Relaxed structures from a DFT study of these cases:
- Mo(CO)6 adsorbed on a full inhibitor layer of pyridine (bound by pyridine → C5H4N* + ½ H2; 4.7 per nm²) on bare W(110)
- the reaction [C5H4N]* + Mo(CO)6 → [C5H4N]Mo(CO)5* + CO at a full inhibitor layer of pyridine (bound by pyridine → C5H4N* + ½ H2; 4.7 per nm²) on bare W(110)
- Mo(CO)6 adsorbed on a full inhibitor layer of pyridine (bound by pyridine → C5H4N* + ½ H2; 4.7 per nm²), less one molecule per cell, on bare W(110)
- the reaction Mo(CO)6 → Mo(CO)5* + CO* at a full inhibitor layer of pyridine (bound by pyridine → C5H4N* + ½ H2; 4.7 per nm²), less one molecule per cell, on bare W(110)
- the reaction [C5H4N]* + Mo(CO)6 → [C5H4N]Mo(CO)5* + CO at a full inhibitor layer of pyridine (bound by pyridine → C5H4N* + ½ H2; 4.7 per nm²), less one molecule per cell, on bare W(110)

They can include metastable forms and reference structures, such as a clean host or a free molecule. Learned potentials proposed many of the starting structures, and made any amorphous part.

A slab (C41H28MoN7O6W84), relaxed in r2SCAN+rVV10 with the first 42 atoms held:
167
Lattice="12.9382 0 0 -5.9863 11.47 0 0 0 30" pbc="T T F"
W 3.862 0.273 6
W 11.586 0.819 6
W 6.373 1.365 6
W 1.159 1.912 6
W 8.883 2.458 6
W 3.669 3.004 6
W -1.545 3.55 6
W 6.179 4.096 6
W 0.965 4.643 6
W 8.69 5.189 6
W 3.476 5.735 6
W -1.738 6.281 6
W 5.986 6.827 6
W 0.772 7.374 6
W 8.497 7.92 6
W 3.283 8.466 6
W -1.931 9.012 6
W 5.793 9.558 6
W 0.579 10.104 6
W -4.635 10.651 6
W 3.09 11.197 6
W 0 0 8.235
W 7.724 0.546 8.235
W 2.51 1.092 8.235
W 10.235 1.639 8.235
W 5.021 2.185 8.235
W -0.193 2.731 8.235
W 7.531 3.277 8.235
W 2.317 3.823 8.235
W 10.042 4.37 8.235
W 4.828 4.916 8.235
W -0.386 5.462 8.235
W 7.338 6.008 8.235
W 2.124 6.554 8.235
W -3.09 7.101 8.235
W 4.635 7.647 8.235
W -0.579 8.193 8.235
W 7.145 8.739 8.235
W 1.931 9.285 8.235
W -3.283 9.832 8.235
W 4.441 10.378 8.235
W -0.772 10.924 8.235
W 3.271 8.478 10.449
W 5.801 9.546 10.438
W -4.629 10.624 10.445
W 3.857 0.272 10.479
W 11.577 0.813 10.484
W 6.366 1.362 10.488
W 1.163 1.898 10.47
W 8.87 2.453 10.474
W 3.687 3.038 10.471
W -1.543 3.542 10.482
W 6.204 4.103 10.481
W 0.975 4.626 10.452
W 8.708 5.188 10.463
W 3.477 5.75 10.496
W -1.739 6.279 10.474
W 5.996 6.826 10.489
W 0.77 7.382 10.473
W 8.5 7.925 10.472
W -1.911 9.006 10.469
W 0.573 10.112 10.481
W 3.097 11.189 10.461
W 2.5 1.092 12.581
W 2.283 3.785 12.635
W -0.373 5.45 12.609
W 4.646 7.701 12.648
W 6.923 11.457 12.634
W 7.817 0.529 12.691
W 10.26 1.672 12.693
W 5.044 2.182 12.656
W -0.192 2.786 12.682
W 7.54 3.268 12.655
W 9.975 4.385 12.664
W 4.841 4.896 12.749
W 7.272 6.005 12.706
W 2.14 6.566 12.674
W -3.125 7.122 12.658
W -0.587 8.215 12.66
W 7.13 8.749 12.697
W 1.883 9.264 12.686
W -3.258 9.861 12.718
W 4.459 10.377 12.663
W -0.83 10.9 12.687
C -1.362 6.56 14.194
N 5.528 0.845 14.34
C 6.778 1.586 14.28
N -2.585 5.786 14.323
C -0.243 1.14 14.423
C 3.503 4.514 14.426
N 2.342 5.293 14.445
N 11.53 1.929 14.454
C 6.042 6.044 14.553
N 4.995 6.97 14.59
C 2.404 10.27 14.552
C -3.926 9.411 14.713
N 3.766 10.54 14.676
N 7.672 9.112 14.762
H -0.038 7.896 15.275
H 0.573 5.757 15.444
C -0.949 7.305 15.356
H 3.917 0.213 15.489
C 7.257 2.12 15.524
H 8.217 2.625 15.503
H 4.693 3.149 15.547
H 10.345 3.271 15.512
C 1.482 5.185 15.517
H 1.444 0.482 15.588
C 4.87 0.72 15.554
C 0.533 1.071 15.617
C 11.207 2.624 15.598
C 3.774 3.711 15.56
H 8.883 5.061 15.582
C 9.749 5.704 15.562
H 3.481 7.91 15.633
H 0.566 10.149 15.637
C 4.323 7.236 15.736
C 1.629 10.337 15.722
H 7.094 4.63 15.767
C 6.373 5.432 15.782
H 5.957 8.83 15.857
C 7.012 9.039 15.921
C -3.256 9.557 15.939
H -2.19 9.73 15.924
C 4.314 10.844 15.863
H 5.375 11.053 15.864
C 1.776 4.445 16.625
C -1.592 7.192 16.554
C 5.389 1.176 16.722
C 6.615 1.903 16.711
C 2.961 3.69 16.662
C -2.726 6.343 16.666
C 0.11 1.652 16.784
C -1.047 2.464 16.766
C 4.711 6.702 16.941
C 5.775 5.79 16.971
C 2.194 10.637 16.95
C 3.563 10.894 17.022
C 7.636 9.231 17.141
C -3.933 9.484 17.146
O 1.576 7.701 17.176
H 1.066 4.433 17.443
H -1.241 7.745 17.419
H 3.222 3.096 17.53
H 4.842 1.011 17.642
H 7.049 2.259 17.639
H -1.387 2.989 17.649
H 9.689 6.22 17.606
H 0.675 1.521 17.7
H 4.178 6.975 17.843
H 1.575 10.682 17.84
H 6.077 5.324 17.902
H 4.049 11.148 17.956
H 7.056 9.171 18.054
H -3.398 9.619 18.082
C 1.403 7.446 18.272
O -1.142 4.904 19.536
C -0.34 5.675 19.797
O 3.32 4.747 20.049
C 2.532 5.569 20.14
O -1.097 9.359 20.239
Mo 1.113 7.054 20.259
C -0.307 8.535 20.275
C 2.578 8.431 20.677
O 3.397 9.199 20.883
C 0.846 6.707 22.269
O 0.706 6.527 23.388

A slab (C41H28MoN7O6W84), relaxed in r2SCAN+rVV10 with the first 42 atoms held:
167
Lattice="12.9382 0 0 -5.9863 11.47 0 0 0 30" pbc="T T F"
W 3.862 0.273 6
W 11.586 0.819 6
W 6.373 1.365 6
W 1.159 1.912 6
W 8.883 2.458 6
W 3.669 3.004 6
W -1.545 3.55 6
W 6.179 4.096 6
W 0.965 4.643 6
W 8.69 5.189 6
W 3.476 5.735 6
W -1.738 6.281 6
W 5.986 6.827 6
W 0.772 7.374 6
W 8.497 7.92 6
W 3.283 8.466 6
W -1.931 9.012 6
W 5.793 9.558 6
W 0.579 10.104 6
W -4.635 10.651 6
W 3.09 11.197 6
W 0 0 8.235
W 7.724 0.546 8.235
W 2.51 1.092 8.235
W 10.235 1.639 8.235
W 5.021 2.185 8.235
W -0.193 2.731 8.235
W 7.531 3.277 8.235
W 2.317 3.823 8.235
W 10.042 4.37 8.235
W 4.828 4.916 8.235
W -0.386 5.462 8.235
W 7.338 6.008 8.235
W 2.124 6.554 8.235
W -3.09 7.101 8.235
W 4.635 7.647 8.235
W -0.579 8.193 8.235
W 7.145 8.739 8.235
W 1.931 9.285 8.235
W -3.283 9.832 8.235
W 4.441 10.378 8.235
W -0.772 10.924 8.235
W 3.271 8.478 10.448
W 5.801 9.546 10.437
W -4.629 10.624 10.445
W 3.857 0.273 10.478
W 11.577 0.813 10.483
W 6.366 1.362 10.488
W 1.162 1.898 10.469
W 8.87 2.453 10.474
W 3.686 3.038 10.471
W -1.544 3.541 10.482
W 6.203 4.103 10.481
W 0.975 4.625 10.453
W 8.709 5.187 10.463
W 3.477 5.751 10.496
W -1.739 6.279 10.474
W 5.997 6.826 10.489
W 0.771 7.382 10.473
W 8.5 7.925 10.471
W -1.911 9.006 10.469
W 0.573 10.112 10.48
W 3.097 11.188 10.461
W 2.499 1.092 12.58
W 2.282 3.784 12.636
W -0.374 5.45 12.609
W 4.647 7.701 12.648
W 6.922 11.456 12.633
W 7.817 0.529 12.692
W 10.259 1.671 12.693
W 5.044 2.182 12.656
W -0.193 2.785 12.682
W 7.541 3.268 12.655
W 9.976 4.384 12.663
W 4.842 4.898 12.749
W 7.273 6.007 12.704
W 2.14 6.566 12.674
W -3.124 7.122 12.659
W -0.587 8.214 12.659
W 7.131 8.749 12.696
W 1.884 9.263 12.686
W -3.257 9.861 12.716
W 4.459 10.377 12.663
W -0.83 10.899 12.687
C -1.36 6.562 14.195
N 5.527 0.845 14.34
C 6.776 1.586 14.281
N -2.581 5.786 14.323
C -0.244 1.137 14.423
C 3.507 4.511 14.426
N 2.343 5.287 14.444
N 11.529 1.927 14.455
C 6.046 6.045 14.554
N 4.998 6.969 14.59
C 2.406 10.268 14.553
C -3.923 9.406 14.71
N 3.767 10.538 14.677
N 7.673 9.111 14.761
H -0.035 7.891 15.283
H 0.569 5.741 15.439
C -0.945 7.298 15.363
H 3.917 0.209 15.49
C 7.255 2.118 15.525
H 8.216 2.623 15.504
H 10.339 3.262 15.516
C 1.481 5.172 15.514
H 1.444 0.48 15.586
C 4.87 0.718 15.555
C 0.532 1.068 15.617
C 11.203 2.616 15.6
H 4.703 3.154 15.55
C 3.781 3.71 15.561
H 8.887 5.055 15.578
C 9.754 5.697 15.562
H 3.482 7.908 15.634
H 0.567 10.147 15.638
C 4.325 7.235 15.737
C 1.631 10.335 15.722
H 7.099 4.631 15.768
C 6.377 5.433 15.782
H 5.959 8.831 15.857
C 7.015 9.037 15.921
C -3.252 9.548 15.937
H -2.185 9.718 15.92
C 4.316 10.841 15.864
H 5.376 11.05 15.865
C 1.776 4.433 16.621
C -1.586 7.178 16.561
C 5.389 1.173 16.723
C 6.614 1.901 16.712
C 2.965 3.685 16.661
C -2.72 6.329 16.669
C 0.107 1.644 16.785
C -1.052 2.454 16.768
C 4.714 6.701 16.941
C 5.778 5.79 16.971
C 2.196 10.632 16.951
C 3.565 10.89 17.023
C 7.641 9.224 17.141
C -3.927 9.473 17.145
O 1.582 7.696 17.174
H 1.064 4.415 17.437
H -1.233 7.725 17.429
H 3.227 3.092 17.529
H 4.843 1.005 17.643
H 7.048 2.255 17.64
H 9.695 6.202 17.609
H 0.672 1.513 17.701
H -1.394 2.974 17.654
H 4.18 6.974 17.844
H 1.578 10.678 17.841
H 6.08 5.324 17.903
H 4.051 11.143 17.958
H 7.062 9.163 18.053
H -3.391 9.603 18.08
C 1.411 7.442 18.271
O -1.103 4.867 19.518
C -0.309 5.645 19.782
O 3.371 4.782 20.059
C 2.567 5.588 20.143
O -1.151 9.292 20.236
Mo 1.117 7.044 20.257
C -0.338 8.49 20.27
C 2.541 8.461 20.691
O 3.333 9.256 20.905
C 0.837 6.679 22.262
O 0.677 6.481 23.375

A slab (C35H28N7W84), relaxed in r2SCAN+rVV10 with the first 42 atoms held:
154
Lattice="12.9382 0 0 -5.9863 11.47 0 0 0 25" pbc="T T F"
W 3.862 0.273 6
W 11.586 0.819 6
W 6.373 1.365 6
W 1.159 1.912 6
W 8.883 2.458 6
W 3.669 3.004 6
W -1.545 3.55 6
W 6.179 4.096 6
W 0.965 4.643 6
W 8.69 5.189 6
W 3.476 5.735 6
W -1.738 6.281 6
W 5.986 6.827 6
W 0.772 7.374 6
W 8.497 7.92 6
W 3.283 8.466 6
W -1.931 9.012 6
W 5.793 9.558 6
W 0.579 10.104 6
W -4.635 10.651 6
W 3.09 11.197 6
W 0 0 8.235
W 7.724 0.546 8.235
W 2.51 1.092 8.235
W 10.235 1.639 8.235
W 5.021 2.185 8.235
W -0.193 2.731 8.235
W 7.531 3.277 8.235
W 2.317 3.823 8.235
W 10.042 4.37 8.235
W 4.828 4.916 8.235
W -0.386 5.462 8.235
W 7.338 6.008 8.235
W 2.124 6.554 8.235
W -3.09 7.101 8.235
W 4.635 7.647 8.235
W -0.579 8.193 8.235
W 7.145 8.739 8.235
W 1.931 9.285 8.235
W -3.283 9.832 8.235
W 4.441 10.378 8.235
W -0.772 10.924 8.235
W 8.707 5.179 10.442
W 3.861 0.273 10.484
W 11.577 0.82 10.476
W 6.363 1.36 10.488
W 1.177 1.912 10.462
W 8.868 2.452 10.47
W 3.677 3.033 10.488
W -1.548 3.547 10.476
W 6.194 4.099 10.492
W 0.97 4.646 10.471
W 3.478 5.744 10.501
W -1.731 6.276 10.473
W 5.992 6.819 10.479
W 0.766 7.383 10.461
W 8.492 7.917 10.467
W 3.276 8.473 10.453
W -1.921 9.01 10.458
W 5.804 9.552 10.457
W 0.572 10.109 10.467
W -4.637 10.649 10.481
W 3.104 11.19 10.472
W 12.904 0.006 12.647
W 7.526 3.273 12.638
W 9.986 4.368 12.611
W -3.126 7.126 12.635
W 4.676 7.672 12.635
W 7.181 8.761 12.645
W 7.801 0.545 12.673
W 2.477 1.082 12.651
W 10.222 1.65 12.726
W 5.016 2.167 12.667
W -0.184 2.764 12.689
W 2.28 3.775 12.656
W -0.411 5.455 12.652
W 7.321 6.022 12.675
W 2.135 6.575 12.658
W -0.579 8.191 12.651
W 1.893 9.257 12.676
W -3.226 9.852 12.669
W 4.483 10.381 12.674
W -0.791 10.885 12.669
W 4.825 4.915 12.795
C 6.775 1.696 14.234
N -2.029 5.596 14.249
C -1.536 6.955 14.232
N 5.643 0.78 14.32
N -4.862 9.89 14.286
C -4.331 11.229 14.255
C 3.409 4.581 14.47
N 2.348 5.496 14.488
C 6.244 6.119 14.551
N 5.095 6.909 14.582
C 2.507 9.993 14.62
C -0.863 2.267 14.684
N 3.879 10.164 14.709
N 10.785 1.802 14.791
C 7.143 2.367 15.446
H 7.973 3.065 15.382
H 10.248 4 15.426
H 7.601 8.21 15.435
C 1.947 0.352 15.528
H 2.333 1.367 15.522
C -2.341 5.022 15.478
H 0.778 6.364 15.544
C -1.435 7.621 15.501
H -1.108 8.655 15.479
C 7.95 9.234 15.505
C 5.111 0.506 15.573
H 4.459 3.123 15.634
C 1.596 5.658 15.624
H -1.642 11.213 15.572
C 3.658 3.85 15.654
H 3.53 7.717 15.669
H 0.825 2.927 15.815
H 7.676 5.106 15.786
C 6.763 5.687 15.797
C 4.461 7.172 15.754
H 0.707 9.918 15.775
C 1.784 10 15.825
C -0.182 2.544 15.877
C 4.509 10.225 15.888
H 5.587 10.34 15.853
H 9.195 1.197 15.954
C 10.201 1.595 15.976
C 6.557 2.103 16.649
C 5.532 1.116 16.71
C -2.23 5.681 16.658
C -1.763 7.021 16.68
C -4.704 9.829 16.691
C -4.223 11.166 16.707
C 2.954 4.08 16.815
C 1.896 5.009 16.79
C 6.185 6.061 16.989
C 4.989 6.796 16.962
C -0.792 2.375 17.114
C 2.431 10.051 17.054
C 3.82 10.144 17.088
C 10.845 1.887 17.17
H 6.887 2.614 17.545
H 1.984 0.191 17.646
H -2.502 5.16 17.567
H -1.693 7.566 17.613
H 8.094 9.264 17.604
H 5.078 0.834 17.653
H 3.203 3.543 17.725
H 1.292 5.207 17.667
H 6.631 5.77 17.934
H 4.47 7.071 17.872
H -0.253 2.622 18.023
H 1.857 10.015 17.974
H 4.37 10.182 18.02
H 10.334 1.711 18.108

A slab (C41H28MoN7O6W84), relaxed in r2SCAN+rVV10 with the first 42 atoms held:
167
Lattice="12.9382 0 0 -5.9863 11.47 0 0 0 30" pbc="T T F"
W 3.862 0.273 6
W 11.586 0.819 6
W 6.373 1.365 6
W 1.159 1.912 6
W 8.883 2.458 6
W 3.669 3.004 6
W -1.545 3.55 6
W 6.179 4.096 6
W 0.965 4.643 6
W 8.69 5.189 6
W 3.476 5.735 6
W -1.738 6.281 6
W 5.986 6.827 6
W 0.772 7.374 6
W 8.497 7.92 6
W 3.283 8.466 6
W -1.931 9.012 6
W 5.793 9.558 6
W 0.579 10.104 6
W -4.635 10.651 6
W 3.09 11.197 6
W 0 0 8.235
W 7.724 0.546 8.235
W 2.51 1.092 8.235
W 10.235 1.639 8.235
W 5.021 2.185 8.235
W -0.193 2.731 8.235
W 7.531 3.277 8.235
W 2.317 3.823 8.235
W 10.042 4.37 8.235
W 4.828 4.916 8.235
W -0.386 5.462 8.235
W 7.338 6.008 8.235
W 2.124 6.554 8.235
W -3.09 7.101 8.235
W 4.635 7.647 8.235
W -0.579 8.193 8.235
W 7.145 8.739 8.235
W 1.931 9.285 8.235
W -3.283 9.832 8.235
W 4.441 10.378 8.235
W -0.772 10.924 8.235
W 8.707 5.18 10.441
W 3.861 0.273 10.486
W 11.577 0.82 10.477
W 6.363 1.359 10.487
W 1.177 1.913 10.462
W 8.868 2.451 10.468
W 3.677 3.032 10.487
W -1.547 3.547 10.475
W 6.194 4.099 10.491
W 0.97 4.646 10.471
W 3.478 5.744 10.501
W -1.731 6.277 10.473
W 5.992 6.819 10.478
W 0.765 7.383 10.462
W 8.492 7.918 10.467
W 3.276 8.473 10.452
W -1.92 9.011 10.46
W 5.804 9.552 10.456
W 0.572 10.109 10.47
W -4.636 10.65 10.48
W 3.104 11.19 10.471
W 12.905 0.007 12.647
W 7.527 3.276 12.634
W 9.987 4.369 12.607
W -3.126 7.125 12.637
W 4.674 7.673 12.634
W 7.179 8.761 12.64
W 7.803 0.543 12.671
W 2.477 1.082 12.653
W 10.224 1.651 12.725
W 5.017 2.167 12.665
W -0.184 2.764 12.689
W 2.28 3.774 12.656
W -0.412 5.456 12.651
W 7.32 6.024 12.675
W 2.134 6.577 12.657
W -0.583 8.191 12.657
W 1.89 9.257 12.677
W -3.224 9.851 12.671
W 4.482 10.38 12.674
W -0.792 10.888 12.678
W 4.826 4.916 12.794
C 6.782 1.698 14.224
N -2.036 5.596 14.243
C -1.536 6.952 14.243
N 5.649 0.79 14.33
N -4.857 9.889 14.277
C -4.33 11.23 14.253
C 3.407 4.587 14.468
N 2.347 5.501 14.488
C 6.24 6.126 14.551
N 5.091 6.916 14.582
C 2.499 10.009 14.618
C -0.865 2.264 14.685
N 3.872 10.17 14.708
N 10.783 1.799 14.791
H 7.997 3.087 15.333
C 7.16 2.399 15.416
H 10.224 3.985 15.389
H 7.615 8.198 15.415
C 1.935 0.349 15.53
H 2.321 1.364 15.533
C -2.355 5.003 15.461
H 0.779 6.369 15.546
C -1.428 7.595 15.524
H -1.091 8.626 15.525
C 7.952 9.226 15.491
C 5.126 0.544 15.593
H 4.455 3.126 15.63
C 1.596 5.663 15.624
H -1.622 11.244 15.619
C 3.655 3.853 15.651
H 3.525 7.725 15.666
H 0.822 2.925 15.815
H 7.671 5.115 15.791
C 6.758 5.695 15.798
C 4.455 7.179 15.752
H 0.696 9.947 15.772
C 1.774 10.02 15.822
C -0.184 2.539 15.878
C 4.5 10.227 15.889
H 5.579 10.335 15.856
H 9.192 1.195 15.954
C 10.199 1.589 15.976
C 6.573 2.17 16.625
C 5.551 1.185 16.712
C -2.236 5.638 16.651
C -1.755 6.971 16.692
C -4.722 9.821 16.68
C -4.252 11.161 16.705
C 2.952 4.081 16.813
C 1.895 5.011 16.789
C 6.175 6.064 16.989
C 4.98 6.8 16.961
C -0.791 2.361 17.114
C 2.419 10.067 17.052
C 3.809 10.149 17.088
C 10.847 1.874 17.17
H 6.904 2.703 17.509
H 1.939 0.189 17.647
H -2.513 5.107 17.553
H -1.664 7.492 17.636
H 8.07 9.248 17.586
H 5.105 0.926 17.663
H 3.2 3.543 17.722
H 1.291 5.208 17.667
H 6.619 5.771 17.934
H 4.459 7.073 17.87
H -0.251 2.6 18.025
H 1.842 10.035 17.971
H 4.359 10.187 18.02
H 10.34 1.692 18.109
O -1.499 10.001 18.255
C -2.188 9.794 19.144
O 8.723 6.613 19.393
O 7.001 10.877 19.716
C -3.913 7.6 19.886
C -4.998 10.33 20.071
Mo -3.336 9.352 20.79
C -1.707 8.391 21.586
C -2.735 11.105 21.679
O -0.799 7.855 22.028
O 3.586 0.613 22.164
C -4.417 8.852 22.464
O 7.921 8.572 23.394

A slab (C41H28MoN7O6W84), relaxed in r2SCAN+rVV10 with the first 42 atoms held:
167
Lattice="12.9382 0 0 -5.9863 11.47 0 0 0 30" pbc="T T F"
W 3.862 0.273 6
W 11.586 0.819 6
W 6.373 1.365 6
W 1.159 1.912 6
W 8.883 2.458 6
W 3.669 3.004 6
W -1.545 3.55 6
W 6.179 4.096 6
W 0.965 4.643 6
W 8.69 5.189 6
W 3.476 5.735 6
W -1.738 6.281 6
W 5.986 6.827 6
W 0.772 7.374 6
W 8.497 7.92 6
W 3.283 8.466 6
W -1.931 9.012 6
W 5.793 9.558 6
W 0.579 10.104 6
W -4.635 10.651 6
W 3.09 11.197 6
W 0 0 8.235
W 7.724 0.546 8.235
W 2.51 1.092 8.235
W 10.235 1.639 8.235
W 5.021 2.185 8.235
W -0.193 2.731 8.235
W 7.531 3.277 8.235
W 2.317 3.823 8.235
W 10.042 4.37 8.235
W 4.828 4.916 8.235
W -0.386 5.462 8.235
W 7.338 6.008 8.235
W 2.124 6.554 8.235
W -3.09 7.101 8.235
W 4.635 7.647 8.235
W -0.579 8.193 8.235
W 7.145 8.739 8.235
W 1.931 9.285 8.235
W -3.283 9.832 8.235
W 4.441 10.378 8.235
W -0.772 10.924 8.235
W -1.555 3.562 10.439
W 8.721 5.188 10.45
W 3.874 0.267 10.461
W 11.57 0.811 10.483
W 6.348 1.371 10.46
W 1.154 1.905 10.462
W 8.877 2.453 10.467
W 3.672 3.021 10.474
W 6.201 4.1 10.48
W 0.959 4.636 10.45
W 3.477 5.739 10.502
W -1.736 6.286 10.496
W 5.992 6.827 10.481
W 0.782 7.399 10.501
W 8.502 7.915 10.471
W 3.282 8.475 10.491
W -1.924 9.006 10.476
W 5.78 9.551 10.452
W 0.579 10.114 10.48
W -4.639 10.653 10.488
W 3.073 11.163 10.461
W 10.205 1.667 12.584
W 5.003 2.169 12.627
W -0.199 2.743 12.64
W 7.54 3.24 12.62
W 2.272 3.768 12.603
W 10.009 4.365 12.638
W -0.39 5.423 12.62
W 7.326 5.978 12.645
W 7.149 8.728 12.648
W 7.771 0.48 12.656
W 2.449 1.085 12.7
W 2.147 6.48 12.678
W 4.691 7.622 12.669
W -0.585 8.182 12.668
W -3.222 9.825 12.667
W 4.51 10.345 12.747
W -0.807 10.892 12.662
W 6.962 11.439 12.651
W 4.829 4.912 12.777
W -3.132 7.133 12.756
W 1.939 9.239 12.903
C 6.729 1.768 14.199
N 5.626 0.837 14.301
N -2.19 5.662 14.28
C -1.238 6.753 14.254
C 9.609 0.218 14.396
C 3.528 4.342 14.402
N 2.363 5.125 14.429
C 1.181 1.011 14.52
C 6.288 5.924 14.505
N 5.071 6.612 14.546
C 2.302 10.954 14.546
N 0.105 1.907 14.562
C -3.787 8.907 14.564
N 7.789 8.707 14.687
C 2.673 9.451 14.726
H 9.648 1.248 14.813
C 4.841 10.88 14.887
H 11.687 0.011 15.15
C 7.217 2.315 15.434
H 8.087 2.959 15.371
H 9.716 4.275 15.44
H 0.582 5.524 15.418
H 1.651 11.24 15.377
H 4.747 2.995 15.513
C 3.816 3.534 15.526
C 1.498 4.967 15.489
C -2.539 5.114 15.512
C -0.751 7.198 15.533
H 0.001 7.983 15.513
H -1.657 11.272 15.545
C 5.125 0.533 15.554
H -1.384 2.854 15.633
H 3.378 7.106 15.647
C 1.508 0.381 15.741
C -0.559 2.159 15.717
H 7.777 4.98 15.715
C 6.802 5.441 15.735
C 4.357 6.661 15.716
C -3.036 8.927 15.748
H -1.978 9.121 15.671
H -3.684 11.125 15.731
H 6.156 8.344 15.872
C 7.219 8.523 15.878
N 3.363 9.315 15.928
C 4.494 9.985 15.933
C 6.676 2.009 16.645
C 2.994 3.478 16.62
C 1.788 4.203 16.578
C 5.607 1.076 16.703
C -2.056 5.558 16.695
C -1.139 6.641 16.713
H 5.105 9.945 16.83
C 0.861 0.669 16.926
C -0.206 1.575 16.909
C 6.139 5.611 16.921
C 4.862 6.197 16.897
C -3.624 8.763 16.994
C 7.943 8.546 17.059
H 1.08 4.172 17.394
H 3.256 2.877 17.482
H 5.175 0.777 17.648
H 7.079 2.438 17.554
H -2.373 5.074 17.611
H -0.736 6.997 17.651
C 0.508 9.598 17.708
O -0.641 9.659 17.714
H 1.158 0.183 17.848
H -0.76 1.816 17.808
H 4.266 6.273 17.795
H 6.576 5.284 17.858
H -3.02 8.805 17.892
H 7.43 8.393 18
Mo 2.479 9.32 18.119
C 2.955 11.319 18.148
O 9.244 0.948 18.275
C 2.006 7.363 18.407
O 1.709 6.32 18.789
C 4.294 8.838 18.914
O 5.247 8.527 19.475
C 1.88 9.557 19.971
C 11.828 0.209 20.222
O 5.103 11.451 21.04
O 1.528 9.706 21.06

A slab (C40H28MoN7O5W84), relaxed in r2SCAN+rVV10 with the first 42 atoms held:
165
Lattice="12.9382 0 0 -5.9863 11.47 0 0 0 30" pbc="T T F"
W 3.862 0.273 6
W 11.586 0.819 6
W 6.373 1.365 6
W 1.159 1.912 6
W 8.883 2.458 6
W 3.669 3.004 6
W -1.545 3.55 6
W 6.179 4.096 6
W 0.965 4.643 6
W 8.69 5.189 6
W 3.476 5.735 6
W -1.738 6.281 6
W 5.986 6.827 6
W 0.772 7.374 6
W 8.497 7.92 6
W 3.283 8.466 6
W -1.931 9.012 6
W 5.793 9.558 6
W 0.579 10.104 6
W -4.635 10.651 6
W 3.09 11.197 6
W 0 0 8.235
W 7.724 0.546 8.235
W 2.51 1.092 8.235
W 10.235 1.639 8.235
W 5.021 2.185 8.235
W -0.193 2.731 8.235
W 7.531 3.277 8.235
W 2.317 3.823 8.235
W 10.042 4.37 8.235
W 4.828 4.916 8.235
W -0.386 5.462 8.235
W 7.338 6.008 8.235
W 2.124 6.554 8.235
W -3.09 7.101 8.235
W 4.635 7.647 8.235
W -0.579 8.193 8.235
W 7.145 8.739 8.235
W 1.931 9.285 8.235
W -3.283 9.832 8.235
W 4.441 10.378 8.235
W -0.772 10.924 8.235
W -1.555 3.562 10.44
W 8.722 5.188 10.45
W 3.874 0.267 10.461
W 11.57 0.811 10.483
W 6.348 1.371 10.46
W 1.154 1.905 10.462
W 8.877 2.453 10.467
W 3.672 3.021 10.474
W 6.201 4.1 10.48
W 0.959 4.636 10.45
W 3.477 5.739 10.502
W -1.736 6.286 10.496
W 5.992 6.827 10.481
W 0.782 7.399 10.501
W 8.502 7.915 10.471
W 3.282 8.475 10.491
W -1.924 9.006 10.476
W 5.78 9.551 10.452
W 0.578 10.114 10.48
W -4.639 10.653 10.487
W 3.073 11.163 10.461
W 10.204 1.666 12.585
W 5.002 2.17 12.627
W -0.199 2.743 12.642
W 7.54 3.24 12.62
W 2.271 3.768 12.603
W 10.009 4.365 12.638
W -0.39 5.423 12.62
W 7.326 5.979 12.645
W 7.148 8.728 12.647
W 7.771 0.48 12.656
W 2.45 1.085 12.7
W 2.147 6.48 12.678
W 4.691 7.623 12.669
W -0.585 8.182 12.668
W -3.222 9.825 12.666
W 4.51 10.345 12.748
W -0.807 10.893 12.661
W 6.962 11.439 12.651
W 4.829 4.913 12.777
W -3.132 7.133 12.755
W 1.938 9.239 12.904
C 6.729 1.771 14.198
N 5.627 0.838 14.3
N -2.188 5.662 14.28
C -1.238 6.754 14.255
C 9.606 0.214 14.399
C 3.529 4.343 14.403
N 2.363 5.124 14.428
C 1.184 1.008 14.518
C 6.289 5.926 14.506
N 5.072 6.613 14.547
C 2.297 10.954 14.546
N 0.102 1.897 14.561
C -3.788 8.909 14.564
N 7.787 8.712 14.686
C 2.66 9.449 14.73
H 9.647 1.244 14.815
C 4.833 10.871 14.892
H 5.696 11.468 15.155
C 7.216 2.32 15.433
H 8.085 2.966 15.369
H 9.721 4.272 15.439
H 0.58 5.517 15.415
H 1.645 11.243 15.375
H 4.752 3 15.515
C 3.819 3.537 15.528
C 1.497 4.964 15.487
C -2.535 5.111 15.511
C -0.749 7.198 15.533
H 0.002 7.984 15.514
H -1.649 11.267 15.546
C 5.129 0.532 15.554
H -1.393 2.832 15.636
H 3.379 7.107 15.648
C 1.52 0.383 15.739
C -0.562 2.144 15.718
H 7.78 4.985 15.716
C 6.805 5.446 15.736
C 4.359 6.664 15.717
C -3.039 8.925 15.749
H -1.981 9.116 15.673
H -3.667 11.133 15.728
H 6.152 8.352 15.868
C 7.215 8.528 15.876
N 3.347 9.312 15.933
C 4.481 9.978 15.938
C 6.676 2.013 16.644
C 2.998 3.482 16.621
C 1.789 4.202 16.578
C 5.61 1.077 16.703
C -2.051 5.554 16.695
C -1.136 6.639 16.713
H 5.091 9.935 16.835
C 0.877 0.671 16.926
C -0.199 1.567 16.911
C 6.145 5.621 16.923
C 4.867 6.206 16.899
C -3.628 8.759 16.994
C 7.938 8.546 17.058
H 1.08 4.17 17.394
H 3.262 2.883 17.485
H 5.181 0.775 17.648
H 7.077 2.444 17.552
H -2.366 5.069 17.61
H -0.732 6.993 17.651
C 0.489 9.595 17.706
O -0.661 9.662 17.713
H 1.188 0.19 17.846
H -0.753 1.81 17.81
H 4.275 6.288 17.799
H 6.584 5.297 17.86
H -3.024 8.796 17.892
H 7.424 8.393 17.998
Mo 2.457 9.321 18.122
C 2.931 11.322 18.146
O 9.232 0.948 18.27
C 2.006 7.359 18.409
O 1.724 6.312 18.791
C 4.279 8.888 18.934
O 5.241 8.619 19.501
C 1.847 9.549 19.971
O 1.475 9.696 21.053
